Relaxed surfaces of TlLu7Ge4O20 (Pc)

Miller indices refer to the conventional cell with roughly a = 14.7 Å, b = 6.8 Å, c = 10.3 Å, beta = 121.8°. A slab's termination, or an adsorbate's site, needn't be the most stable one. Unless it was free, the lattice is the bulk crystal's, which may come from another functional.

A (10-1) slab (16 Ge, 28 Lu, 80 O and 4 Tl atoms), relaxed in r2SCAN with the first 76 atoms held:
128
Lattice="6.7544 0 0 0 12.7751 0 0 0 35.0683" pbc="T T F"
Lu 5.008 3.998 11.814
Lu 5.107 10.403 11.813
O 6.67 5.476 12.024
O 3.464 11.896 12.064
O 4.443 1.884 12.337
O 5.711 8.28 12.284
O 1.057 0.387 12.675
O 2.272 6.781 12.657
O 3.277 9.536 12.858
O 0.088 3.163 12.956
Lu 1.735 4.654 13.186
Lu 1.639 11.028 13.202
Ge 0.652 1.705 13.73
O 4.031 4.282 13.697
Ge 2.733 8.104 13.681
O 6.1 10.734 13.69
Lu 4.226 2.157 14.537
Tl 5.902 8.541 14.546
O 2.021 2.376 14.629
O 1.425 8.868 14.606
O 6.226 1.225 14.916
O 3.894 7.566 14.867
O 3.914 0.038 15.141
O 6.233 6.345 15.068
O 2.029 5.245 15.415
O 1.363 11.667 15.411
Lu 4.226 5.443 15.492
Lu 5.91 11.882 15.507
O 4.044 3.335 16.334
Ge 0.643 5.909 16.297
Ge 2.73 12.32 16.318
O 6.123 9.752 16.352
Lu 1.746 2.971 16.851
Lu 1.648 9.375 16.85
O 0.084 4.448 17.061
O 3.29 10.868 17.101
O 1.043 7.252 17.321
O 2.311 0.856 17.374
O 4.483 5.753 17.694
O 5.697 12.134 17.712
O 3.477 8.508 17.895
O 6.666 2.135 17.993
Lu 5.019 3.626 18.223
Lu 5.116 10 18.239
O 2.724 3.254 18.734
Ge 4.022 7.076 18.718
O 0.655 9.706 18.727
Ge 6.103 0.677 18.767
Lu 2.528 1.129 19.575
Tl 0.853 7.513 19.583
O 5.33 7.84 19.643
O 4.733 1.348 19.666
O 2.86 6.538 19.905
O 0.529 0.197 19.953
O 0.521 5.317 20.106
O 2.841 11.785 20.178
O 5.392 10.639 20.448
O 4.725 4.217 20.452
Lu 2.529 4.415 20.529
Lu 0.844 10.854 20.545
Ge 6.112 4.881 21.334
O 2.71 2.307 21.371
O 0.631 8.724 21.389
Ge 4.025 11.292 21.355
Lu 5.008 1.943 21.888
Lu 5.107 8.347 21.887
O 6.67 3.42 22.099
O 3.464 9.84 22.138
O 5.711 6.224 22.358
O 4.443 12.603 22.411
O 2.272 4.725 22.731
O 1.057 11.106 22.749
O 3.277 7.48 22.932
O 0.088 1.107 23.03
Lu 1.735 2.598 23.261
Lu 1.639 8.972 23.276
O 6.132 4.08 7.612
O 3.968 10.483 7.552
O 4.893 7.605 7.738
O 5.225 1.202 7.762
Lu 4.834 5.6 8.319
Lu 5.281 11.962 8.324
Ge 5.876 2.617 8.509
Ge 4.239 9.029 8.451
O 2.809 5.18 8.676
O 0.582 11.601 8.66
O 2.816 8.508 9.419
O 0.545 2.172 9.476
Lu 2.503 3.223 9.528
Tl 0.924 9.613 9.491
O 4.707 3.288 9.718
O 5.347 9.744 9.689
O 0.527 7.387 10.042
O 2.821 1.061 10.119
Lu 0.859 0.119 10.431
Lu 2.492 6.463 10.39
O 5.398 12.624 10.445
O 4.705 6.21 10.461
Ge 4.015 0.576 11.287
O 2.634 4.328 11.287
Ge 6.116 6.945 11.267
O 0.671 10.795 11.33
Ge 2.744 6.042 23.737
O 4.095 2.247 23.788
O 6.042 8.71 23.771
Ge 0.636 12.415 23.793
O 2.026 0.366 24.634
O 1.398 6.853 24.588
Lu 4.241 0.072 24.668
Tl 5.876 6.456 24.717
O 3.902 5.518 24.944
O 6.21 11.929 24.979
O 2.036 3.292 25.364
O 1.336 9.695 25.376
Lu 5.885 9.759 25.55
Lu 4.223 3.314 25.554
O 6.176 4.328 25.65
O 3.927 10.807 25.614
O 3.948 1.362 26.398
O 6.195 7.812 26.467
Ge 0.877 3.933 26.592
Ge 2.512 10.335 26.583
Lu 1.473 7.362 26.744
Lu 1.927 0.948 26.772
O 1.541 5.355 27.305
O 1.847 11.725 27.362
O 0.656 2.475 27.504
O 2.789 8.86 27.454

A (010) slab (16 Ge, 28 Lu, 80 O and 4 Tl atoms), relaxed in r2SCAN:
128
Lattice="10.2819 0 0 2.5545 12.5171 0 0 0 29.8062" pbc="T T F"
O 4.75 8.131 8.244
O 2.996 4.399 8.252
O 5.969 5.134 8.431
O 1.767 7.465 8.483
Ge 4.614 4.107 8.762
Ge 3.152 8.481 8.782
O 9.174 0.37 8.857
O 5.26 2.376 8.902
O 2.531 10.19 8.939
Tl 7.347 1.583 8.956
O 8.908 12.154 9.073
Lu 10.77 11.017 9.252
O 2.378 1.299 9.579
O 5.419 11.264 9.608
Lu 2.118 5.808 9.842
Lu 5.587 6.751 9.835
Lu 3.391 12.134 9.798
Lu 4.451 0.425 9.923
O 0.855 3.821 10.314
O 4.249 4.876 10.393
O 3.513 7.668 10.398
O 6.804 8.687 10.385
Ge 1.656 2.348 10.787
O 7.932 2.742 10.791
Lu 9.153 4.611 10.759
O 7.58 6.067 10.846
O 10.37 6.418 10.829
Lu 8.779 7.858 10.785
O 9.952 9.723 10.792
Ge 6.042 10.185 10.84
O 11.946 11.433 11.335
O 0.574 1.09 11.446
O 7.148 11.379 11.548
O 5.607 1.197 11.654
O 2.865 2.693 12.018
O 4.776 9.926 12.042
Ge 6.807 2.377 12.112
Ge 11.047 10.119 12.123
O 2.454 6.016 12.273
O 5.249 6.526 12.351
Lu 4.017 4.593 12.455
Lu 3.7 7.96 12.46
O 6.126 3.83 12.741
O 11.868 8.72 12.69
O 9.11 4.744 12.853
O 8.863 7.746 12.881
Lu 9.654 0.425 13.191
Lu 7.017 5.806 13.195
Lu 10.975 6.698 13.15
Lu 8.304 12.131 13.296
O 7.616 1.397 13.35
O 10.321 11.022 13.447
O 10.547 2.381 13.886
O 7.381 10.107 13.936
Tl 2.43 1.723 14.022
Lu 5.278 10.764 14.056
O 3.706 12.247 14.218
O 3.938 0.186 14.328
Ge 9.828 3.914 14.253
Ge 8.148 8.596 14.274
O 3.355 3.726 14.445
O 4.339 8.841 14.446
O 10.825 5.227 14.806
O 2.042 7.275 14.933
O 7.183 7.275 14.873
O 5.684 5.227 15.001
O 8.496 3.726 15.361
O 9.48 8.841 15.36
O 9.079 0.186 15.478
Ge 3.007 8.596 15.532
Ge 4.687 3.914 15.553
O 8.847 12.247 15.589
Tl 7.571 1.723 15.784
Lu 10.419 10.764 15.75
O 5.406 2.381 15.92
O 2.24 10.107 15.87
O 5.18 11.022 16.36
O 2.475 1.397 16.456
Lu 3.163 12.131 16.51
Lu 4.513 0.425 16.615
Lu 1.876 5.806 16.611
Lu 5.834 6.698 16.656
O 3.722 7.746 16.925
O 3.969 4.744 16.953
O 0.985 3.83 17.065
O 6.727 8.72 17.117
Lu 8.841 7.96 17.346
Lu 9.158 4.593 17.351
O 7.595 6.016 17.534
O 10.39 6.526 17.455
Ge 1.666 2.377 17.694
Ge 5.906 10.119 17.683
O 8.006 2.693 17.788
O 9.917 9.926 17.764
O 0.466 1.197 18.152
O 12.289 11.379 18.258
O 5.715 1.09 18.36
O 6.805 11.433 18.471
Ge 6.797 2.348 19.019
O 2.791 2.742 19.015
Lu 4.012 4.611 19.047
O 2.439 6.067 18.96
O 5.229 6.418 18.977
Lu 3.639 7.858 19.021
O 4.811 9.723 19.014
Ge 11.183 10.185 18.966
O 9.39 4.876 19.413
O 8.654 7.668 19.408
O 11.945 8.687 19.422
O 5.996 3.821 19.492
Lu 9.592 0.425 19.883
Lu 7.259 5.808 19.964
Lu 10.728 6.751 19.971
Lu 8.532 12.134 20.008
O 7.518 1.299 20.227
O 10.56 11.264 20.198
Lu 5.629 11.017 20.554
O 3.767 12.154 20.733
O 4.033 0.37 20.949
Tl 2.206 1.583 20.851
O 10.401 2.376 20.904
O 7.672 10.19 20.867
Ge 9.755 4.107 21.045
Ge 8.293 8.481 21.025
O 6.908 7.465 21.323
O 11.11 5.134 21.375
O 8.137 4.399 21.555
O 9.89 8.131 21.563

A (110) slab (16 Ge, 28 Lu, 80 O and 4 Tl atoms), relaxed in r2SCAN with the first 44 atoms held:
128
Lattice="10.2819 0 0 2.5545 14.2232 0 0 0 26.2928" pbc="T T F"
O 9.873 4.187 11.444
Lu 3.189 6.639 11.401
Lu 9.589 13.74 11.399
Ge 5.983 4.458 11.464
O 5.954 11.373 11.502
Ge 2.104 11.591 11.481
Lu 3.717 1.809 11.735
Tl 10.144 8.92 11.739
Lu 0.68 0.328 11.825
Lu 7.094 7.417 11.832
O 8.903 1.363 12.071
O 4.996 8.355 12.084
O 7.98 9.452 12.243
O 1.615 2.327 12.262
O 4.732 3.677 12.388
O 11.095 10.879 12.419
Ge 0.842 3.843 12.604
O 7.041 5.306 12.559
Ge 7.245 10.98 12.612
O 3.145 12.451 12.58
O 1.9 5.224 12.712
O 8.286 12.371 12.729
O 7.107 0.06 13.564
O 3.15 7.208 13.57
Ge 8.157 1.449 13.673
O 8.291 7.112 13.746
Ge 4.243 8.556 13.679
O 4.52 14.2 13.719
O 4.274 1.596 13.892
O 10.654 8.75 13.929
O 7.386 2.964 14.03
O 3.504 10.096 13.986
O 10.366 3.917 14.197
O 6.513 11.05 14.225
Lu 5.277 3.468 14.544
Lu 8.33 4.987 14.461
Lu 4.448 12.092 14.453
Lu 11.691 10.629 14.566
Ge 3.016 0.83 14.821
O 9.414 1.094 14.823
Ge 9.383 7.944 14.813
O 5.513 8.259 14.839
Lu 1.953 5.775 14.876
Lu 8.375 12.893 14.898
O 6.728 3.046 7.58
O 2.839 10.183 7.588
O 4.167 4.991 7.943
O 10.518 12.18 7.948
O 1.973 2.922 8.02
O 8.38 10.029 8.046
O 7.18 6.072 8.059
O 3.308 13.189 8.093
Ge 7.471 4.37 8.341
O 10.492 7.33 8.333
O 4.069 0.23 8.353
Ge 3.577 11.483 8.392
Lu 2.024 0.915 8.641
Lu 8.47 8.011 8.624
Lu 5.155 6.642 8.706
Lu 11.573 13.79 8.718
Ge 3.045 4.015 8.822
O 9.143 4.28 8.827
Ge 9.446 11.147 8.826
O 5.275 11.431 8.833
Lu 5.609 1.645 8.919
Lu 1.751 8.744 8.892
O 7.567 0.883 9.538
O 3.692 7.953 9.505
O 10.381 1.144 9.692
O 6.548 8.168 9.701
O 3.978 2.822 9.809
O 10.457 9.982 9.759
O 2.241 5.146 9.935
Lu 10.459 5.829 9.902
Lu 6.597 13.001 9.935
O 8.633 12.233 9.977
O 6.842 3.631 10.155
Tl 5.144 9.694 10.235
O 2.966 10.778 10.164
Lu 8.935 2.566 10.253
O 8.892 7.235 10.642
O 2.486 0.192 10.669
O 5.224 5.866 10.696
O 11.653 13.02 10.707
O 5.239 0.553 10.898
O 1.39 7.65 10.866
O 3.627 4.557 15.328
O 10.17 11.87 15.404
O 10.148 6.484 15.459
O 6.491 5.089 15.611
O 2.644 12.232 15.622
O 6.316 13.631 15.588
Lu 10.311 2.726 16.025
O 2.128 1.656 16.114
Lu 6.48 9.889 16.058
O 8.574 8.777 16.152
O 6.777 0.171 16.343
Tl 4.999 6.651 16.44
O 2.852 7.251 16.372
Lu 11.384 13.679 16.36
O 4.996 2.437 16.475
O 11.438 9.592 16.487
O 8.863 4.166 16.564
O 5.024 11.292 16.595
O 1.401 4.408 16.759
O 7.839 11.541 16.777
Lu 3.377 3.643 17.332
Lu 9.824 10.808 17.383
O 10.12 1.017 17.45
Ge 5.957 1.284 17.465
Ge 2.079 8.404 17.488
Lu 6.985 4.415 17.646
Tl 10.301 5.771 17.628
O 6.312 8.27 17.561
Lu 6.387 12.873 17.582
Lu 3.105 11.509 17.653
Ge 1.513 0.927 17.93
O 4.913 5.07 17.946
Ge 8.01 8.096 17.948
O 11.36 12.205 17.943
O 8.24 6.373 18.207
O 4.361 13.447 18.213
O 4.869 0.268 18.344
O 7.002 2.411 18.262
O 3.149 9.494 18.286
O 11.231 7.489 18.461
O 2.284 2.233 18.686
O 8.783 9.389 18.728

A (11-1) slab (16 Ge, 28 Lu, 80 O and 4 Tl atoms), relaxed in r2SCAN with the first 48 atoms held:
128
Lattice="12.302 0 0 2.135 12.5954 0 0 0 26.2254" pbc="T T F"
O 3.962 2.845 11.052
O 11.212 9.146 11.101
Lu 2.889 0.873 11.292
Lu 10.12 7.186 11.279
Lu 8.995 0.881 11.36
Lu 3.906 7.197 11.374
O 4.916 0.194 11.513
O 12.152 6.554 11.516
Ge 8.569 4.468 11.887
Ge 3.502 10.74 11.894
O 9.404 2.965 12.125
O 12.636 3.141 12.054
Lu 13.088 8.551 12.146
O 4.378 9.261 12.135
O 7.578 9.388 12.091
Tl 5.875 2.256 12.154
O 6.852 4.318 12.169
O 1.806 10.527 12.223
Lu 1.019 5.179 12.677
Lu 8.244 11.423 12.682
O 9.133 5.855 12.776
O 4.078 12.115 12.796
O 7.273 0.791 12.976
O 2.16 7.123 12.995
O 9.932 0.386 13.23
O 4.864 6.747 13.235
O 2.885 1.754 13.394
O 10.188 8.022 13.439
Tl 11.108 2.412 13.542
Lu 6.015 8.708 13.541
O 5.199 3.359 14
O 12.455 9.604 14.017
O 11.721 4.535 14.109
O 2.629 4.591 14.117
Lu 6.247 5.335 14.073
O 6.692 10.742 14.137
O 9.89 10.889 14.087
Lu 13.467 11.58 14.085
Ge 3.499 3.102 14.304
Ge 10.756 9.405 14.338
O 12.263 0.988 14.732
O 7.189 7.313 14.692
Lu 2.018 0.388 14.946
Lu 8.224 0.378 14.863
Lu 3.124 6.665 14.857
Lu 9.223 6.674 14.935
O 8.14 4.7 15.086
O 3.045 11.006 15.136
O 3.387 12.532 7.712
O 8.369 6.166 7.797
O 6.459 1.018 7.885
O 1.427 7.369 7.937
Tl 2.363 1.693 8.052
Lu 9.583 7.938 8.086
O 8.872 2.814 8.254
O 2.967 3.656 8.382
O 3.941 9.019 8.4
Lu 9.778 4.654 8.529
O 10.25 9.913 8.471
Ge 7.218 2.392 8.624
O 13.786 10.288 8.594
Lu 4.749 10.952 8.574
O 6.314 3.868 8.739
Ge 2.237 8.724 8.665
O 10.865 6.663 9.044
O 3.667 0.27 9.145
Lu 6.753 5.8 9.302
Lu 14.007 12.2 9.336
O 11.834 4.084 9.363
O 6.763 10.315 9.385
Lu 12.952 6.165 9.482
Lu 7.89 12.433 9.491
O 8.584 8.068 9.908
O 1.236 1.663 9.991
Ge 3.53 4.18 9.99
O 4.597 5.562 10.003
Ge 10.774 10.481 10.02
O 11.936 11.796 10.104
O 7.179 1.668 10.32
O 8.708 5.165 10.278
O 3.611 11.45 10.289
O 10.956 1.451 10.352
Ge 12.177 2.701 10.41
O 2.073 8.075 10.386
Ge 7.15 8.958 10.441
O 6.01 7.632 10.485
O 2.132 5.041 10.75
O 9.4 11.357 10.786
O 9.872 2.396 15.478
O 4.881 8.79 15.453
Ge 12.18 4.888 15.778
O 4.953 5.797 15.846
O 13.336 6.196 15.77
Ge 7.096 11.147 15.8
O 12.168 12.085 15.848
O 8.267 12.444 15.811
O 3.454 2.263 15.855
O 10.636 8.69 15.941
O 7.385 2.05 16.123
O 2.38 8.31 16.149
Ge 8.533 3.373 16.194
Ge 3.489 9.667 16.218
O 10.762 5.811 16.325
O 5.659 12.037 16.334
Lu 11.443 1.45 16.733
Lu 6.368 7.717 16.725
O 12.507 3.504 16.813
O 7.492 9.772 16.841
Lu 5.337 1.695 16.91
Lu 12.57 8.026 16.933
O 1.265 0.965 17.168
O 8.453 7.196 17.173
O 12.975 9.951 17.536
O 5.587 3.635 17.603
Ge 4.808 5.163 17.558
Ge 12.1 11.444 17.564
Tl 2.399 2.913 17.734
O 9.067 3.951 17.735
Lu 9.553 9.207 17.679
O 4.014 10.229 17.771
O 3.058 4.91 17.87
O 10.427 11.076 17.918
Lu 9.739 5.924 18.131
Lu 4.626 12.212 18.146
O 10.749 0.221 18.294
O 5.543 6.548 18.296
O 10.933 7.698 18.441
O 3.823 1.276 18.488
